Relaxed structures: Fd-3m PrPt2(100) on P4/nmm SrHBr(001)

5 cells of PrPt2(100) on 8 of SrHBr(001), with [031] along [110]; the film is strained by −3.0% and −3.0% in the plane and +4.0% along its normal. The learned potential PET-MAD placed the film on the substrate, for up to three pairs of terminations. DFT then relaxed up to 6 Å on each side of the interface, with the rest of the substrate held and the rest of the film rigid, and the same atoms of each slab alone.

The interface (48 Br, 48 H, 30 Pr, 60 Pt and 48 Sr atoms), relaxed in r2SCAN+rVV10:
234
Lattice="8.4264 8.4264 0 -8.4264 8.4264 0 0 0 48" pbc="T T F"
Br -2.107 4.216 7.457
Br 2.106 4.216 7.457
Br -6.32 8.429 7.457
Br -2.107 8.429 7.457
Br 2.106 8.429 7.457
Br 6.319 8.429 7.457
Br -2.107 12.642 7.457
Br 2.106 12.642 7.457
Sr 0.001 2.108 8.733
Sr -4.212 6.322 8.733
Sr 0.001 6.322 8.733
Sr 4.214 6.322 8.733
Sr -4.212 10.535 8.733
Sr 0.001 10.535 8.733
Sr 4.214 10.535 8.733
Sr 0.001 14.748 8.733
H 0.002 0.003 10.071
H 2.102 2.108 10.07
H -4.211 4.216 10.071
H 0.002 4.216 10.071
H 4.215 4.216 10.071
H -2.112 6.321 10.07
H 2.102 6.321 10.07
H 6.315 6.321 10.07
H -4.211 8.429 10.071
H 0.002 8.429 10.071
H 4.215 8.429 10.071
H -2.112 10.534 10.07
H 2.102 10.534 10.07
H 6.315 10.534 10.07
H 0.002 12.642 10.071
H 2.101 14.748 10.07
Sr -2.113 4.215 11.42
Sr 2.1 4.215 11.42
Sr -6.327 8.429 11.42
Sr -2.113 8.429 11.42
Sr 2.1 8.429 11.42
Sr 6.313 8.429 11.42
Sr -2.113 12.642 11.42
Sr 2.1 12.642 11.42
Br 0 2.107 12.597
Br -4.213 6.32 12.597
Br 0 6.32 12.597
Br 4.213 6.32 12.597
Br -4.213 10.533 12.597
Br 0 10.533 12.597
Br 4.213 10.533 12.597
Br 0 14.746 12.597
Br -2.107 4.213 14.793
Br 2.107 4.213 14.793
Br -6.32 8.426 14.793
Br -2.107 8.426 14.793
Br 2.107 8.426 14.793
Br 6.32 8.426 14.793
Br -2.107 12.64 14.793
Br 2.107 12.64 14.793
Sr 0 2.107 15.955
Sr -4.213 6.32 15.955
Sr 0 6.32 15.955
Sr 4.213 6.32 15.955
Sr -4.213 10.533 15.955
Sr 0 10.533 15.955
Sr 4.213 10.533 15.955
Sr 0 14.746 15.955
H 0 0 17.317
H -2.107 2.107 17.317
H 2.107 2.107 17.317
H -4.213 4.213 17.317
H 0 4.213 17.317
H 4.213 4.213 17.317
H -6.32 6.32 17.317
H -2.107 6.32 17.317
H 2.107 6.32 17.317
H 6.32 6.32 17.317
H -4.213 8.426 17.317
H 0 8.426 17.317
H 4.213 8.426 17.317
H -2.107 10.533 17.317
H 2.107 10.533 17.317
H 0 12.64 17.317
Sr -2.107 4.213 18.678
Sr 2.107 4.213 18.678
Sr -6.32 8.426 18.678
Sr -2.107 8.426 18.678
Sr 2.107 8.426 18.678
Sr 6.32 8.426 18.678
Sr -2.107 12.64 18.678
Sr 2.107 12.64 18.678
Br 0 2.107 19.84
Br -4.213 6.32 19.84
Br 0 6.32 19.84
Br 4.213 6.32 19.84
Br -4.213 10.533 19.84
Br 0 10.533 19.84
Br 4.213 10.533 19.84
Br 0 14.746 19.84
Br -2.107 4.213 22.036
Br 2.107 4.213 22.036
Br -6.32 8.426 22.036
Br -2.107 8.426 22.036
Br 2.107 8.426 22.036
Br 6.32 8.426 22.036
Br -2.107 12.64 22.036
Br 2.107 12.64 22.036
Sr 0.019 14.739 23.142
Sr -0.062 2.119 23.164
Sr -4.141 6.317 23.204
Sr 4.149 6.33 23.166
Sr -4.206 10.528 23.168
Sr 0.058 10.521 23.188
Sr -0.005 6.328 23.272
Sr 4.207 10.538 23.277
H 4.158 4.225 24.437
H 2.024 2.12 24.468
H -6.242 6.299 24.494
H 6.281 6.329 24.465
H -4.155 8.431 24.465
H 8.382 8.416 24.457
H -2.025 10.519 24.491
H 0.053 12.643 24.481
H -0.065 4.176 24.646
H 2.067 6.309 24.613
H 4.159 8.381 24.604
H 6.307 10.524 24.611
H -4.158 4.26 24.658
H -2.05 6.342 24.684
H 0.053 8.47 24.694
H 2.106 10.54 24.663
Sr -2.129 12.651 25.637
Sr -6.306 8.444 25.652
Sr 2.056 4.13 25.888
Sr 6.269 8.324 25.859
Sr -2.025 8.557 26.017
Sr 2.162 12.711 25.961
Sr -2.099 4.236 26.16
Sr 2.12 8.384 26.158
Br -4.232 10.566 26.757
Br 0.055 14.767 26.815
Br 4.269 10.477 27.014
Br -0.07 1.76 27.099
Br 4.184 6.036 27.079
Br -4.216 6.667 27.083
Br -0.072 10.961 27.23
Br 0.076 6.249 27.277
Pt -0.094 3.516 29.532
Pt -2.64 4.315 29.549
Pt 4.142 7.699 29.543
Pt 1.616 8.544 29.531
Pt -0.986 9.199 29.494
Pt 3.247 13.453 29.542
Pt 0.77 14.426 29.464
Pt 2.444 2.756 29.576
Pt 6.686 6.832 29.636
Pt -3.452 10.208 29.566
Pr 1.966 5.651 29.883
Pr -3.105 7.233 29.988
Pr 3.685 10.595 29.986
Pr -1.276 12.219 30.022
Pr 0.321 0.566 30.054
Pt -6.045 6.841 31.439
Pt 1.515 12.745 31.447
Pt -1.782 2.626 31.473
Pt -0.919 5.141 31.472
Pt 4.945 5.996 31.494
Pt -0.109 7.667 31.48
Pt 5.78 8.539 31.491
Pt -5.19 9.368 31.456
Pt 0.687 10.209 31.454
Pt -4.279 11.886 31.509
Pr 1.185 3.094 32.326
Pr -3.916 4.715 32.331
Pr 2.833 8.092 32.319
Pr -2.223 9.751 32.318
Pr -0.535 14.838 32.362
Pt 3.267 5.151 33.439
Pt 0.735 6.016 33.433
Pt -1.804 6.804 33.419
Pt -4.332 7.659 33.398
Pt -6.845 8.527 33.424
Pt 7.475 9.37 33.419
Pt 4.951 10.209 33.438
Pt 2.42 11.068 33.398
Pt -0.113 11.891 33.427
Pt -2.64 12.74 33.439
Pr -1.371 3.885 34.422
Pr 5.358 7.261 34.432
Pr 0.307 8.951 34.413
Pr -4.742 10.618 34.422
Pr 1.994 14.001 34.429
Pt 0.727 1.782 35.406
Pt 1.568 4.309 35.403
Pt -3.488 5.994 35.403
Pt 2.413 6.837 35.406
Pt -2.643 8.523 35.406
Pt 3.253 9.364 35.403
Pt -1.803 11.05 35.403
Pt 4.098 11.893 35.406
Pt -0.958 13.579 35.406
Pt -0.117 16.106 35.403
Pr 4.518 4.732 36.402
Pr -0.538 6.417 36.402
Pr -5.594 8.102 36.402
Pr 6.203 9.788 36.402
Pr 1.147 11.473 36.402
Pt 2.406 2.626 37.455
Pt -0.111 3.461 37.458
Pt -2.65 4.311 37.455
Pt 6.63 6.831 37.458
Pt 4.091 7.681 37.455
Pt 1.574 8.516 37.458
Pt -0.964 9.367 37.455
Pt -3.482 10.202 37.458
Pt 3.259 13.572 37.458
Pt 0.721 14.423 37.455
Pr 0.301 0.511 38.434
Pr 1.987 5.567 38.434
Pr -3.069 7.252 38.434
Pr 3.672 10.623 38.434
Pr -1.384 12.308 38.434
Pt -1.818 2.585 39.435
Pt 4.923 5.956 39.435
Pt -0.133 7.641 39.435
Pt -5.188 9.327 39.435
Pt 1.553 12.697 39.435
Pt -0.943 5.173 39.451
Pt -5.999 6.858 39.451
Pt 5.798 8.543 39.451
Pt 0.742 10.229 39.451
Pt -4.314 11.914 39.451
Pr 1.141 3.033 40.451
Pr -3.915 4.719 40.451
Pr 2.826 8.089 40.451
Pr -2.23 9.775 40.451
Pr -0.545 14.83 40.451

The strained slab of Fd-3m PrPt2(100) alone (30 Pr and 60 Pt atoms), relaxed in r2SCAN+rVV10:
90
Lattice="8.4264 8.4264 0 -8.4264 8.4264 0 0 0 24" pbc="T T F"
Pt 2.417 2.637 6.609
Pt -0.081 3.466 6.61
Pt -2.639 4.324 6.609
Pt -5.137 5.153 6.611
Pt 6.66 6.836 6.61
Pt 4.104 7.697 6.609
Pt 1.603 8.519 6.611
Pt -0.953 9.38 6.608
Pt -3.452 10.206 6.61
Pt 0.733 14.437 6.608
Pr 0.325 0.524 7.002
Pr 2.009 5.581 6.993
Pr -3.046 7.266 7.003
Pr 3.695 10.636 6.993
Pr -1.36 12.321 7.003
Pt -1.788 2.63 8.512
Pt -0.934 5.159 8.514
Pt 4.952 6.001 8.512
Pt -5.989 6.844 8.514
Pt -0.108 7.687 8.513
Pt 5.811 8.528 8.514
Pt -5.16 9.372 8.513
Pt 0.752 10.214 8.513
Pt -4.302 11.899 8.513
Pt 1.579 12.743 8.511
Pr 1.169 3.054 9.367
Pr -3.889 4.736 9.367
Pr 2.853 8.108 9.365
Pr -2.203 9.793 9.368
Pr -0.517 14.849 9.368
Pt -0.941 0.953 10.464
Pt 3.281 5.152 10.467
Pt 0.744 6.008 10.462
Pt -1.776 6.837 10.469
Pt -4.312 7.693 10.463
Pt -6.831 8.523 10.468
Pt 4.966 10.207 10.467
Pt 2.429 11.064 10.462
Pt -0.09 11.893 10.468
Pt -2.626 12.75 10.463
Pr -1.36 3.894 11.467
Pr 5.381 7.265 11.467
Pr 0.325 8.95 11.467
Pr -4.731 10.636 11.467
Pr 2.01 14.006 11.467
Pt 0.746 1.787 12.444
Pt 1.586 4.314 12.44
Pt -3.47 5.999 12.44
Pt 2.431 6.843 12.444
Pt -2.625 8.528 12.444
Pt 3.271 9.37 12.44
Pt -1.784 11.055 12.44
Pt 4.116 11.899 12.444
Pt -0.94 13.584 12.444
Pt -0.099 16.111 12.44
Pr 4.536 4.737 13.44
Pr -0.52 6.423 13.44
Pr -5.575 8.108 13.44
Pr 6.221 9.793 13.44
Pr 1.166 11.478 13.44
Pt 2.425 2.631 14.493
Pt -0.093 3.466 14.496
Pt -2.631 4.316 14.493
Pt -5.149 5.151 14.496
Pt 6.648 6.837 14.496
Pt 4.11 7.687 14.493
Pt 1.592 8.522 14.496
Pt -0.946 9.372 14.493
Pt -3.463 10.207 14.496
Pt 0.739 14.428 14.493
Pr 0.32 0.516 15.472
Pr 2.005 5.572 15.472
Pr -3.051 7.258 15.472
Pr 3.69 10.628 15.472
Pr -1.366 12.314 15.472
Pt -1.8 2.591 16.472
Pt -0.925 5.178 16.488
Pt 4.942 5.962 16.472
Pt -5.981 6.864 16.488
Pt -0.114 7.647 16.472
Pt 5.816 8.549 16.488
Pt -5.17 9.332 16.472
Pt 0.761 10.234 16.488
Pt -4.295 11.919 16.488
Pt 1.571 12.703 16.472
Pr 1.159 3.039 17.489
Pr -3.897 4.724 17.489
Pr 2.844 8.095 17.489
Pr -2.212 9.78 17.489
Pr -0.526 14.836 17.489

The interface (48 Br, 48 H, 30 Pr, 60 Pt and 48 Sr atoms), relaxed in r2SCAN+rVV10:
234
Lattice="8.4264 8.4264 0 -8.4264 8.4264 0 0 0 48" pbc="T T F"
Br -2.107 4.216 7.255
Br 2.106 4.216 7.255
Br -6.32 8.429 7.255
Br -2.107 8.429 7.255
Br 2.106 8.429 7.255
Br 6.319 8.429 7.255
Br -2.107 12.642 7.255
Br 2.106 12.642 7.255
Sr 0.001 2.108 8.531
Sr -4.212 6.322 8.531
Sr 0.001 6.322 8.531
Sr 4.214 6.322 8.531
Sr -4.212 10.535 8.531
Sr 0.001 10.535 8.531
Sr 4.214 10.535 8.531
Sr 0.001 14.748 8.531
H 0.002 0.003 9.869
H 2.102 2.108 9.868
H -4.211 4.216 9.869
H 0.002 4.216 9.869
H 4.215 4.216 9.869
H -2.112 6.321 9.868
H 2.102 6.321 9.868
H 6.315 6.321 9.868
H -4.211 8.429 9.869
H 0.002 8.429 9.869
H 4.215 8.429 9.869
H -2.112 10.534 9.868
H 2.102 10.534 9.868
H 6.315 10.534 9.868
H 0.002 12.642 9.869
H 2.101 14.748 9.868
Sr -2.113 4.215 11.218
Sr 2.1 4.215 11.218
Sr -6.327 8.429 11.218
Sr -2.113 8.429 11.218
Sr 2.1 8.429 11.218
Sr 6.313 8.429 11.218
Sr -2.113 12.642 11.218
Sr 2.1 12.642 11.218
Br 0 2.107 12.395
Br -4.213 6.32 12.395
Br 0 6.32 12.395
Br 4.213 6.32 12.395
Br -4.213 10.533 12.395
Br 0 10.533 12.395
Br 4.213 10.533 12.395
Br 0 14.746 12.395
Br -2.107 4.213 14.591
Br 2.107 4.213 14.591
Br -6.32 8.426 14.591
Br -2.107 8.426 14.591
Br 2.107 8.426 14.591
Br 6.32 8.426 14.591
Br -2.107 12.64 14.591
Br 2.107 12.64 14.591
Sr 0 2.107 15.753
Sr -4.213 6.32 15.753
Sr 0 6.32 15.753
Sr 4.213 6.32 15.753
Sr -4.213 10.533 15.753
Sr 0 10.533 15.753
Sr 4.213 10.533 15.753
Sr 0 14.746 15.753
H 0 0 17.115
H -2.107 2.107 17.115
H 2.107 2.107 17.115
H -4.213 4.213 17.115
H 0 4.213 17.115
H 4.213 4.213 17.115
H -6.32 6.32 17.115
H -2.107 6.32 17.115
H 2.107 6.32 17.115
H 6.32 6.32 17.115
H -4.213 8.426 17.115
H 0 8.426 17.115
H 4.213 8.426 17.115
H -2.107 10.533 17.115
H 2.107 10.533 17.115
H 0 12.64 17.115
Sr -2.107 4.213 18.476
Sr 2.107 4.213 18.476
Sr -6.32 8.426 18.476
Sr -2.107 8.426 18.476
Sr 2.107 8.426 18.476
Sr 6.32 8.426 18.476
Sr -2.107 12.64 18.476
Sr 2.107 12.64 18.476
Br 0 2.107 19.638
Br -4.213 6.32 19.638
Br 0 6.32 19.638
Br 4.213 6.32 19.638
Br -4.213 10.533 19.638
Br 0 10.533 19.638
Br 4.213 10.533 19.638
Br 0 14.746 19.638
Br -2.107 4.213 21.834
Br 2.107 4.213 21.834
Br -6.32 8.426 21.834
Br -2.107 8.426 21.834
Br 2.107 8.426 21.834
Br 6.32 8.426 21.834
Br -2.107 12.64 21.834
Br 2.107 12.64 21.834
Sr -4.208 6.35 22.934
Sr -0.019 14.734 22.931
Sr -0.001 2.15 22.998
Sr 0.038 6.334 23.03
Sr 4.219 6.281 23.033
Sr 0.003 10.489 22.98
Sr 4.242 10.514 22.976
Sr -4.232 10.544 23.052
H -2.086 2.128 24.302
H -4.182 4.269 24.261
H 2.135 10.476 24.278
H -0.018 12.615 24.328
H 2.072 14.758 24.277
H 2.041 2.123 24.402
H 0 4.288 24.442
H -2.115 6.367 24.396
H -4.23 8.393 24.357
H 0.02 8.412 24.38
H 4.258 8.383 24.352
H 8.403 8.411 24.35
H -2.085 10.51 24.389
H -4.199 12.629 24.45
H -2.046 14.711 24.388
H 2.153 6.306 24.472
Sr 2.144 12.589 25.463
Sr 6.339 8.447 25.644
Sr -2.162 4.286 25.685
Sr -6.412 8.399 25.655
Sr -2.081 8.423 25.733
Sr 2.245 8.436 25.797
Sr -2.045 12.576 25.778
Sr 2.068 4.22 25.944
Br -4.274 10.387 26.722
Br 4.277 10.642 26.743
Br 0.169 10.512 26.834
Br -0.196 2.143 26.91
Br -4.46 6.309 26.867
Br 4.451 6.276 26.988
Br 0.177 14.542 26.991
Br 0.03 6.556 27.108
Pt 0.043 16.118 29.141
Pt -2.92 5.752 29.195
Pt 3.308 9.235 29.249
Pt -1.495 10.993 29.248
Pt 1.95 4.237 29.254
Pr 0.526 8.702 29.544
Pr -0.922 3.663 29.586
Pr 5.538 7.27 29.717
Pr -4.402 10.681 29.713
Pr 2.45 14.19 29.723
Pt -3.907 7.774 30.914
Pt -6.482 8.63 30.899
Pt 5.275 10.284 30.944
Pt 2.834 11.285 30.919
Pt 0.287 12.127 30.942
Pt -2.239 12.895 30.945
Pt -0.576 1.011 30.96
Pt 3.626 5.312 31.027
Pt 1.138 6.105 31.01
Pt -1.419 6.918 30.998
Pr 1.529 3.093 31.932
Pr -3.466 4.748 31.864
Pr 3.122 8.204 31.916
Pr -1.829 9.843 31.87
Pr -0.183 14.922 31.872
Pt -1.372 2.741 32.863
Pt 5.348 6.113 32.914
Pt -5.615 6.937 32.902
Pt 0.243 7.817 32.908
Pt -4.78 9.477 32.868
Pt 1.115 10.34 32.895
Pt -3.915 11.993 32.936
Pt 1.97 12.859 32.911
Pt -0.545 5.27 32.975
Pt 6.161 8.646 32.952
Pr 2.386 5.665 33.944
Pr -2.698 7.342 33.921
Pr -7.73 9.009 33.932
Pr 4.074 10.723 33.921
Pr -0.985 12.402 33.922
Pt 0.272 3.551 34.902
Pt -2.255 4.394 34.907
Pt -4.784 5.237 34.902
Pt 4.486 7.764 34.907
Pt 1.957 8.607 34.902
Pt -0.57 9.45 34.907
Pt -3.099 10.293 34.902
Pt -5.626 11.135 34.907
Pt 1.115 14.506 34.907
Pt -1.414 15.348 34.902
Pr -0.149 6.503 35.941
Pr -5.205 8.188 35.941
Pr 6.592 9.874 35.941
Pr 1.536 11.559 35.941
Pr -3.52 13.244 35.941
Pt 1.123 1.901 36.941
Pt 1.967 4.42 36.92
Pt -3.088 6.105 36.92
Pt 2.809 6.957 36.941
Pt -2.247 8.642 36.941
Pt 3.653 9.476 36.92
Pt -1.403 11.161 36.92
Pt 4.494 12.013 36.941
Pt -0.562 13.698 36.941
Pt 0.282 16.217 36.92
Pr -0.997 3.951 38.007
Pr 5.744 7.322 38.007
Pr 0.688 9.007 38.007
Pr -4.368 10.693 38.007
Pr 2.374 14.063 38.007
Pt -0.556 1.082 38.938
Pt 3.671 5.295 38.932
Pt 1.129 6.138 38.938
Pt -1.385 6.98 38.932
Pt -3.927 7.823 38.938
Pt -6.44 8.665 38.932
Pt 5.357 10.35 38.932
Pt 2.814 11.194 38.938
Pt 0.301 12.036 38.932
Pt -2.241 12.879 38.938
Pr 1.453 2.874 40.328
Pr -3.603 4.559 40.328
Pr 3.138 7.929 40.328
Pr -1.918 9.615 40.328
Pr -0.233 14.671 40.328
Pt -0.667 4.958 40.593
Pt -5.723 6.643 40.593
Pt 6.074 8.329 40.593
Pt 1.018 10.014 40.593
Pt -4.038 11.699 40.593

The strained slab of Fd-3m PrPt2(100) alone (30 Pr and 60 Pt atoms), relaxed in r2SCAN+rVV10:
90
Lattice="8.4264 8.4264 0 -8.4264 8.4264 0 0 0 25.6" pbc="T T F"
Pt 1.889 4.117 7.205
Pt -3.175 5.804 7.206
Pt 3.572 9.173 7.205
Pt -1.487 10.858 7.206
Pt 0.199 15.914 7.205
Pr 5.718 7.182 7.545
Pr -4.395 10.553 7.543
Pr 2.346 13.925 7.546
Pr -1.022 3.818 7.553
Pr 0.663 8.873 7.551
Pt -0.511 1.08 8.832
Pt 3.668 5.3 8.832
Pt 1.174 6.133 8.832
Pt -1.389 6.983 8.832
Pt -3.881 7.822 8.832
Pt -6.444 8.669 8.832
Pt 5.353 10.356 8.832
Pt 2.859 11.188 8.832
Pt 0.297 12.04 8.831
Pt -2.196 12.876 8.832
Pr 1.544 3.081 9.808
Pr -3.515 4.767 9.808
Pr 3.229 8.136 9.808
Pr -1.829 9.822 9.808
Pr -0.143 14.878 9.807
Pt -1.4 2.685 10.817
Pt -0.554 5.209 10.765
Pt 5.341 6.056 10.818
Pt -5.609 6.894 10.764
Pt 0.285 7.741 10.816
Pt 6.188 8.58 10.765
Pt -4.771 9.426 10.818
Pt 1.131 10.264 10.765
Pt -3.924 11.95 10.765
Pt 1.971 12.796 10.817
Pr 2.396 5.635 11.826
Pr -2.659 7.32 11.826
Pr -7.715 9.006 11.826
Pr 4.082 10.691 11.826
Pr -0.974 12.376 11.826
Pt 0.294 3.54 12.791
Pt -2.233 4.382 12.796
Pt -4.762 5.225 12.791
Pt 4.508 7.753 12.796
Pt 1.979 8.595 12.791
Pt -0.548 9.438 12.796
Pt -3.077 10.281 12.791
Pt -5.604 11.123 12.796
Pt 1.137 14.494 12.796
Pt -1.392 15.337 12.791
Pr -0.127 6.491 13.83
Pr -5.183 8.177 13.83
Pr 6.614 9.862 13.83
Pr 1.558 11.547 13.83
Pr -3.498 13.233 13.83
Pt 1.146 1.889 14.83
Pt 1.99 4.408 14.809
Pt -3.066 6.093 14.809
Pt 2.831 6.945 14.83
Pt -2.225 8.63 14.83
Pt 3.675 9.464 14.809
Pt -1.381 11.149 14.809
Pt 4.516 12.001 14.83
Pt -0.54 13.686 14.83
Pt 0.304 16.205 14.809
Pr -0.975 3.94 15.896
Pr 5.766 7.31 15.896
Pr 0.71 8.995 15.896
Pr -4.345 10.681 15.896
Pr 2.396 14.051 15.896
Pt -0.534 1.07 16.827
Pt 3.694 5.283 16.821
Pt 1.151 6.126 16.827
Pt -1.362 6.968 16.821
Pt -3.905 7.811 16.827
Pt -6.418 8.653 16.821
Pt 5.379 10.339 16.821
Pt 2.837 11.182 16.827
Pt 0.323 12.024 16.821
Pt -2.219 12.867 16.827
Pr 1.475 2.862 18.217
Pr -3.581 4.547 18.217
Pr 3.16 7.918 18.217
Pr -1.896 9.603 18.217
Pr -0.21 14.659 18.217
Pt -0.645 4.946 18.482
Pt -5.701 6.631 18.482
Pt 6.096 8.317 18.482
Pt 1.04 10.002 18.482
Pt -4.016 11.687 18.482

The interface (48 Br, 48 H, 30 Pr, 60 Pt and 48 Sr atoms), relaxed in r2SCAN+rVV10:
234
Lattice="8.4264 8.4264 0 -8.4264 8.4264 0 0 0 48" pbc="T T F"
Br -2.107 4.216 7.099
Br 2.106 4.216 7.099
Br -6.32 8.429 7.099
Br -2.107 8.429 7.099
Br 2.106 8.429 7.099
Br 6.319 8.429 7.099
Br -2.107 12.642 7.099
Br 2.106 12.642 7.099
Sr 0.001 2.108 8.375
Sr -4.212 6.322 8.375
Sr 0.001 6.322 8.375
Sr 4.214 6.322 8.375
Sr -4.212 10.535 8.375
Sr 0.001 10.535 8.375
Sr 4.214 10.535 8.375
Sr 0.001 14.748 8.375
H 0.002 0.003 9.712
H 2.102 2.108 9.712
H -4.211 4.216 9.712
H 0.002 4.216 9.712
H 4.215 4.216 9.712
H -2.112 6.321 9.712
H 2.102 6.321 9.712
H 6.315 6.321 9.712
H -4.211 8.429 9.712
H 0.002 8.429 9.712
H 4.215 8.429 9.712
H -2.112 10.534 9.712
H 2.102 10.534 9.712
H 6.315 10.534 9.712
H 0.002 12.642 9.712
H 2.101 14.748 9.712
Sr -2.113 4.215 11.062
Sr 2.1 4.215 11.062
Sr -6.327 8.429 11.062
Sr -2.113 8.429 11.062
Sr 2.1 8.429 11.062
Sr 6.313 8.429 11.062
Sr -2.113 12.642 11.062
Sr 2.1 12.642 11.062
Br 0 2.107 12.239
Br -4.213 6.32 12.239
Br 0 6.32 12.239
Br 4.213 6.32 12.239
Br -4.213 10.533 12.239
Br 0 10.533 12.239
Br 4.213 10.533 12.239
Br 0 14.746 12.239
Br -2.107 4.213 14.435
Br 2.107 4.213 14.435
Br -6.32 8.426 14.435
Br -2.107 8.426 14.435
Br 2.107 8.426 14.435
Br 6.32 8.426 14.435
Br -2.107 12.64 14.435
Br 2.107 12.64 14.435
Sr 0 2.107 15.597
Sr -4.213 6.32 15.597
Sr 0 6.32 15.597
Sr 4.213 6.32 15.597
Sr -4.213 10.533 15.597
Sr 0 10.533 15.597
Sr 4.213 10.533 15.597
Sr 0 14.746 15.597
H 0 0 16.958
H -2.107 2.107 16.958
H 2.107 2.107 16.958
H -4.213 4.213 16.958
H 0 4.213 16.958
H 4.213 4.213 16.958
H -6.32 6.32 16.958
H -2.107 6.32 16.958
H 2.107 6.32 16.958
H 6.32 6.32 16.958
H -4.213 8.426 16.958
H 0 8.426 16.958
H 4.213 8.426 16.958
H -2.107 10.533 16.958
H 2.107 10.533 16.958
H 0 12.64 16.958
Sr -2.107 4.213 18.32
Sr 2.107 4.213 18.32
Sr -6.32 8.426 18.32
Sr -2.107 8.426 18.32
Sr 2.107 8.426 18.32
Sr 6.32 8.426 18.32
Sr -2.107 12.64 18.32
Sr 2.107 12.64 18.32
Br 0 2.107 19.482
Br -4.213 6.32 19.482
Br 0 6.32 19.482
Br 4.213 6.32 19.482
Br -4.213 10.533 19.482
Br 0 10.533 19.482
Br 4.213 10.533 19.482
Br 0 14.746 19.482
Br -2.107 4.213 21.678
Br 2.107 4.213 21.678
Br -6.32 8.426 21.678
Br -2.107 8.426 21.678
Br 2.107 8.426 21.678
Br 6.32 8.426 21.678
Br -2.107 12.64 21.678
Br 2.107 12.64 21.678
Sr -4.214 10.532 22.83
Sr -0.007 10.556 22.812
Sr 0.013 14.758 22.813
Sr -0.004 2.11 22.865
Sr -4.196 6.31 22.873
Sr -0.019 6.301 22.886
Sr 4.201 6.323 22.864
Sr 4.228 10.568 22.852
H -6.314 6.316 24.24
H 2.084 6.306 24.173
H -4.203 8.432 24.223
H -0.03 8.473 24.164
H 4.231 8.478 24.177
H -6.306 10.519 24.228
H -2.105 10.543 24.17
H 2.092 10.598 24.194
H -4.229 12.618 24.188
H 0.02 12.681 24.197
H -2.074 14.775 24.193
H 0.009 16.837 24.21
H -2.101 2.132 24.284
H -4.196 4.226 24.297
H -0.025 4.171 24.28
H -2.12 6.299 24.269
Sr 2.074 8.485 25.409
Sr -2.095 12.657 25.473
Sr 2.094 4.156 25.615
Sr -6.303 8.418 25.55
Sr 6.342 8.432 25.575
Sr -2.093 8.471 25.577
Sr 2.077 12.668 25.633
Sr -2.091 4.202 25.75
Br 4.201 6.346 26.56
Br 0.031 6.405 26.67
Br 4.139 10.495 26.804
Br -4.108 10.588 26.829
Br -0.081 10.617 26.814
Br 0.065 1.964 26.871
Br -4.202 6.385 26.864
Br -0.009 14.769 26.886
Pr 2.247 6.554 28.927
Pr -2.322 11.208 29.637
Pr 3.217 10.397 29.838
Pt 1.275 4.315 30.019
Pr -6.952 9.877 29.994
Pr -4.122 6.8 30.086
Pr 0.046 14.464 30.202
Pt 5.649 5.769 30.631
Pt -3.274 3.886 30.801
Pt 1.065 8.328 30.822
Pt -1.535 8.778 30.83
Pt -0.871 2.975 30.947
Pt 2.427 13.023 30.924
Pt 3.754 7.56 30.954
Pt -4.256 9.675 30.954
Pr -0.877 5.922 31.424
Pr 3.643 4.179 31.709
Pt -6.447 7.596 31.704
Pr 5.961 9.157 31.674
Pr 0.519 10.996 31.955
Pt -1.476 12.996 32.654
Pt 0.251 1.218 32.8
Pt -4.077 5.514 32.848
Pt 1.787 6.387 32.797
Pt 0.934 3.8 32.874
Pt -3.186 7.958 32.863
Pt -2.411 10.536 32.858
Pt 3.561 11.368 32.853
Pt -0.699 15.551 32.902
Pt 2.663 8.908 32.957
Pr -5.393 9.894 33.683
Pr 1.474 13.711 33.704
Pr -1.977 3.436 33.753
Pr 4.807 6.723 33.763
Pr -0.323 8.399 33.829
Pt 2.687 4.651 34.801
Pt -2.35 6.309 34.82
Pt 6.882 8.906 34.835
Pt -0.691 11.447 34.827
Pt -3.231 12.25 34.81
Pt 0.178 5.515 34.865
Pt -4.861 7.177 34.907
Pt -7.444 8.041 34.879
Pt 4.368 9.713 34.852
Pt 1.837 10.613 34.867
Pr 0.565 2.562 35.827
Pr 2.251 7.618 35.827
Pr -2.805 9.303 35.827
Pr 3.936 12.674 35.827
Pr -1.12 14.359 35.827
Pt -1.543 4.674 36.814
Pt 4.354 5.51 36.813
Pt -0.702 7.195 36.813
Pt 5.199 8.044 36.814
Pt -5.758 8.88 36.813
Pt 0.143 9.729 36.814
Pt 6.039 10.566 36.813
Pt -4.913 11.415 36.814
Pt 0.983 12.251 36.813
Pt 1.828 14.785 36.814
Pr 1.406 5.092 37.984
Pr -3.65 6.777 37.984
Pr 8.147 8.462 37.984
Pr 3.091 10.148 37.984
Pr -1.965 11.833 37.984
Pt 1.843 2.133 38.791
Pt -0.709 2.985 38.783
Pt -3.213 3.818 38.791
Pt 6.032 6.356 38.783
Pt 3.528 7.189 38.791
Pt 0.976 8.041 38.783
Pt -1.528 8.874 38.791
Pt -4.08 9.726 38.783
Pt 2.661 13.097 38.783
Pt 0.158 13.93 38.791
Pr 3.931 4.258 40.517
Pr -1.125 5.943 40.517
Pr -6.181 7.628 40.517
Pr 5.616 9.314 40.517
Pr 0.561 10.999 40.517
Pt 0.132 1.278 40.725
Pt 0.997 3.867 40.715
Pt -4.059 5.552 40.715
Pt 1.817 6.333 40.725
Pt -3.239 8.019 40.725
Pt 2.682 8.922 40.715
Pt -2.374 10.608 40.715
Pt 3.502 11.389 40.725
Pt -1.554 13.075 40.725
Pt -0.688 15.664 40.715
